Relaxed point defects in HfSe3Ga2Te (P3m1)

Each is one defect in a periodic cell, named by the atoms that it adds and removes. Nearby atoms may have rearranged, and its site needn't be the most stable one. Unless it was free, the lattice is the bulk crystal's, which may come from another functional.

Te in place of one Ga atom (Ga13Hf7Se21Te8, charge +3), loosely relaxed in r2SCAN+rVV10:
49
Lattice="7.6826 6.6533 0 -1.9206 9.98 0 0 0 14.6274" pbc="T T T"
Hf 1.978 3.342 0.08
Hf -0.002 6.601 0.055
Hf 3.826 6.659 0.056
Hf 1.851 9.943 0.058
Hf 5.656 9.997 0.087
Hf 3.807 13.275 0.081
Hf 5.733 16.511 0.087
Se 1.903 5.538 1.571
Se 5.708 5.501 1.579
Se -0.022 8.819 1.582
Se 3.781 8.847 1.575
Se 1.906 12.16 1.582
Se 5.724 12.194 1.574
Se -0.031 2.198 1.665
Ga 0.022 2.229 4.195
Se 2.093 3.451 4.642
Se 5.621 10.103 4.651
Se 5.773 16.46 4.651
Se 0.018 6.695 4.754
Se 3.843 6.664 4.75
Se 1.949 9.99 4.761
Se 3.85 13.332 4.799
Ga 1.91 5.596 5.885
Ga 5.738 5.572 5.89
Ga 3.864 8.845 5.872
Ga 0.064 8.91 5.882
Ga 1.954 12.181 5.883
Ga 5.812 12.256 5.883
Te 0.053 2.247 8.239
Ga 1.947 5.632 8.33
Ga 5.76 5.556 8.327
Ga 3.83 8.834 8.311
Ga 0.116 8.87 8.319
Ga 1.993 12.187 8.321
Ga 5.789 12.274 8.312
Te 5.689 10.044 9.741
Te 2.014 3.395 9.783
Te 0 6.691 9.762
Te 3.867 6.65 9.776
Te -1.865 9.926 9.759
Te 1.981 10.015 9.768
Te 3.863 13.334 9.764
Se -0.015 4.344 13.232
Se 3.826 4.405 13.159
Se 1.899 7.729 13.156
Se 5.793 7.761 13.229
Se -0.078 11.082 13.223
Se 3.81 11.052 13.171
Se 5.742 14.378 13.168

Te in place of one Ga atom (Ga13Hf7Se21Te8, charge -1), loosely relaxed in r2SCAN+rVV10:
49
Lattice="7.6826 6.6533 0 -1.9206 9.98 0 0 0 14.6274" pbc="T T T"
Hf 0 0.009 0.007
Hf 1.929 3.333 0.03
Hf 3.84 6.661 0.023
Hf 1.924 9.975 0.009
Hf 3.847 13.315 0.03
Se -0.01 2.234 1.506
Se 1.915 5.557 1.534
Se 5.761 5.562 1.512
Se 0.003 8.879 1.503
Se 3.834 8.884 1.497
Se 1.912 12.202 1.534
Se 5.776 12.219 1.498
Se 5.279 10.242 4.263
Se 5.714 16.408 4.475
Se 0.005 6.603 4.828
Se 3.823 6.711 4.774
Se 1.752 10.008 4.846
Se 3.648 13.397 4.847
Se 1.841 3.294 4.893
Ga 3.845 9.004 5.726
Ga 5.652 12.116 5.725
Ga 5.831 5.667 5.815
Ga -0.209 8.892 5.821
Ga 1.96 5.566 5.923
Ga 1.869 12.185 6
Te -0.134 2.828 6.516
Ga -0.005 8.884 8.243
Ga 3.976 8.95 8.171
Ga 5.813 12.129 8.163
Ga 2.034 5.495 8.342
Ga 5.881 5.655 8.251
Ga 1.927 12.253 8.418
Ga 0.281 2.293 8.971
Te 0.031 6.623 9.553
Te 3.929 6.761 9.59
Te 1.976 9.944 9.593
Te 3.952 13.361 9.583
Te 5.738 10.052 9.793
Te -1.831 9.888 9.865
Te 2.203 3.505 10.073
Se 0.013 4.444 13.116
Se 1.931 7.766 13.099
Se 5.761 7.766 13.12
Se 0.016 11.099 13.123
Se 3.84 11.106 13.112
Se 5.767 14.417 13.125
Se 3.863 4.447 13.151
Hf 0.011 6.668 14.625
Hf 5.76 10 14.616

Se in place of one Ga atom (Ga13Hf7Se22Te7, charge +1), loosely relaxed in r2SCAN+rVV10:
49
Lattice="7.6826 6.6533 0 -1.9206 9.98 0 0 0 14.6274" pbc="T T T"
Hf -0.005 6.641 0.003
Hf 3.842 6.642 0.003
Hf 7.673 6.647 0.002
Hf 5.755 9.965 -0.001
Se -0.008 2.214 1.515
Se 1.911 5.53 1.505
Se 5.75 5.532 1.514
Se -0.01 8.862 1.508
Se 3.83 8.859 1.513
Se 1.907 12.188 1.5
Se 5.747 12.191 1.503
Se 0.015 6.646 4.743
Se 5.678 10.055 4.721
Se 1.985 3.394 4.813
Se 1.923 10.039 4.753
Se 3.795 13.303 4.762
Se 5.733 16.552 4.771
Se 3.807 6.656 4.861
Ga 0.013 2.251 5.446
Ga 0.067 8.856 5.833
Ga 3.801 8.89 5.925
Ga 5.754 12.279 5.87
Ga 5.701 5.489 5.97
Ga 1.883 5.596 6.045
Ga 1.952 12.189 6.014
Se 6.747 8.344 7.695
Ga 0.166 8.851 8.247
Ga 5.76 12.321 8.301
Ga 5.748 5.401 8.402
Ga 3.783 8.88 8.358
Ga 1.873 5.451 8.493
Ga 1.805 12.259 8.457
Te 0.092 0.08 9.481
Te 5.919 9.975 9.524
Te 3.86 6.652 9.729
Te -0.052 6.736 9.768
Te 1.92 9.99 9.772
Te 3.833 13.218 9.839
Te 1.804 3.256 9.858
Se -0.01 4.421 13.106
Se 3.842 4.426 13.11
Se 1.919 7.744 13.112
Se 5.764 7.749 13.1
Se -0.007 11.064 13.111
Se 3.847 11.064 13.099
Se 5.759 14.41 13.11
Hf 1.922 3.318 14.616
Hf 1.917 9.963 14.626
Hf 3.832 13.297 14.624

Se in place of one Ga atom (Ga13Hf7Se22Te7, charge -1), loosely relaxed in r2SCAN+rVV10:
49
Lattice="7.6826 6.6533 0 -1.9206 9.98 0 0 0 14.6274" pbc="T T T"
Hf 1.913 3.318 0.018
Hf -0.007 6.657 0.014
Hf 3.83 6.653 0.021
Hf 7.675 6.655 0.011
Hf 1.908 9.97 0.027
Hf 5.752 9.987 0.016
Hf 3.836 13.301 0.013
Se -0.017 2.223 1.529
Se 1.904 5.54 1.524
Se 5.745 5.544 1.507
Se -0.012 8.867 1.52
Se 3.825 8.873 1.519
Se 1.908 12.195 1.529
Se 5.751 12.201 1.522
Se 5.311 10.09 4.587
Se 5.707 16.363 4.561
Se 3.846 6.695 4.734
Se 0.058 6.514 4.781
Se 1.773 9.917 4.808
Se 3.808 13.289 4.809
Se 2.204 3.348 4.919
Ga 5.787 5.567 5.806
Ga -0.175 8.794 5.805
Ga 5.758 12.12 5.829
Ga 2.032 5.58 5.933
Ga 3.729 8.863 5.883
Se 0.04 2.911 6.037
Ga 2.072 12.062 5.997
Ga 5.757 5.559 8.238
Ga 0.001 8.82 8.232
Ga 3.847 8.838 8.306
Ga 5.788 12.185 8.255
Ga 0.11 2.32 8.38
Ga 2.001 5.564 8.352
Ga 2 12.136 8.402
Te 0.019 0.019 9.584
Te 0.009 6.627 9.661
Te 3.903 6.666 9.731
Te 1.903 9.903 9.703
Te 5.757 9.988 9.659
Te 3.904 13.341 9.674
Te 2.022 3.361 9.755
Se -0.004 4.431 13.123
Se 3.836 4.429 13.131
Se 1.914 7.755 13.121
Se 5.761 7.758 13.127
Se 0 11.084 13.12
Se 3.833 11.083 13.119
Se 5.757 14.413 13.119

Se in place of one Ga atom (Ga13Hf7Se22Te7, charge -3), loosely relaxed in r2SCAN+rVV10:
49
Lattice="7.6826 6.6533 0 -1.9206 9.98 0 0 0 14.6274" pbc="T T T"
Hf 3.83 6.684 0.01
Hf 1.909 10.015 0.015
Hf 3.834 13.333 0.018
Se -0.017 2.241 1.512
Se 1.9 5.565 1.493
Se 5.771 5.571 1.507
Se -0.022 8.889 1.498
Se 3.814 8.901 1.514
Se 1.909 12.226 1.518
Se 5.747 12.208 1.51
Se 2.174 3.491 4.414
Se 5.546 10.063 4.49
Se 5.711 16.402 4.46
Se 0.024 6.577 4.843
Se 3.855 6.718 4.848
Se 1.798 9.972 4.881
Se 3.848 13.293 4.876
Ga 1.978 5.408 5.808
Ga 5.861 5.588 5.818
Ga -0.2 8.885 5.822
Ga 3.918 8.986 5.808
Ga 5.76 12.028 5.803
Ga 1.762 12.28 5.828
Se 0.394 2.02 6.672
Ga 1.949 5.406 8.244
Ga -0.139 8.883 8.244
Ga 3.908 8.925 8.23
Ga 5.785 12.06 8.236
Ga 5.889 5.601 8.259
Ga 1.804 12.273 8.255
Ga 0.059 2.184 8.906
Te 3.853 6.659 9.536
Te 1.868 9.973 9.516
Te 3.854 13.288 9.545
Te 0.014 6.609 9.559
Te 5.655 10.012 9.884
Te 2.061 3.422 9.988
Te 5.768 16.467 9.978
Se -0.002 4.464 13.102
Se 3.828 4.466 13.128
Se 1.925 7.801 13.1
Se 5.745 7.791 13.095
Se -0.002 11.104 13.086
Se 3.842 11.115 13.107
Se 5.748 14.444 13.112
Hf 1.918 3.331 14.619
Hf -0.017 6.683 14.621
Hf 7.669 6.695 14.62
Hf 5.752 10.005 14.623

Se in place of one Hf atom (Ga14Hf6Se22Te7, charge -1, atomic moments summing to 0.7 μB), loosely relaxed in r2SCAN+rVV10:
49
Lattice="7.6826 6.6533 0 -1.9206 9.98 0 0 0 14.6274" pbc="T T T"
Hf 5.725 9.939 0.017
Hf 3.755 6.565 0.106
Hf 3.772 13.288 0.094
Se -0.001 2.157 1.443
Se -0.016 8.869 1.423
Se 1.785 5.439 1.526
Se 3.801 8.859 1.52
Se 1.826 12.103 1.506
Se 5.731 12.156 1.547
Se 5.467 5.362 1.657
Se 0.019 0.03 4.766
Se 1.942 3.361 4.78
Se 0.018 6.691 4.782
Se 3.864 6.688 4.779
Se 1.941 10.009 4.777
Se 5.793 10.015 4.77
Se 3.864 13.334 4.781
Ga 0.033 2.24 5.903
Ga 1.953 5.585 5.905
Ga 5.791 5.575 5.904
Ga 0.026 8.91 5.909
Ga 3.883 8.909 5.899
Ga 1.955 12.228 5.9
Ga 5.796 12.225 5.908
Ga 0.038 2.241 8.329
Ga 1.959 5.586 8.329
Ga 5.799 5.578 8.331
Ga 0.029 8.908 8.334
Ga 3.888 8.907 8.323
Ga 1.956 12.231 8.323
Ga 5.804 12.224 8.332
Te 0.024 0.032 9.713
Te 1.948 3.367 9.688
Te 0.026 6.689 9.702
Te 3.871 6.691 9.701
Te 1.952 10.014 9.689
Te 5.796 10.01 9.703
Te 3.869 13.337 9.694
Se 0.232 11.181 12.937
Se -0.046 4.401 13.069
Se 3.855 4.444 13.102
Se 1.888 7.684 13.087
Se 3.892 11.087 13.088
Se 5.685 7.679 13.184
Se 5.682 14.377 13.164
Hf 1.902 3.25 14.518
Hf 1.913 9.973 14.528
Hf -0.033 6.629 14.622
Se 7.625 6.622 14.588
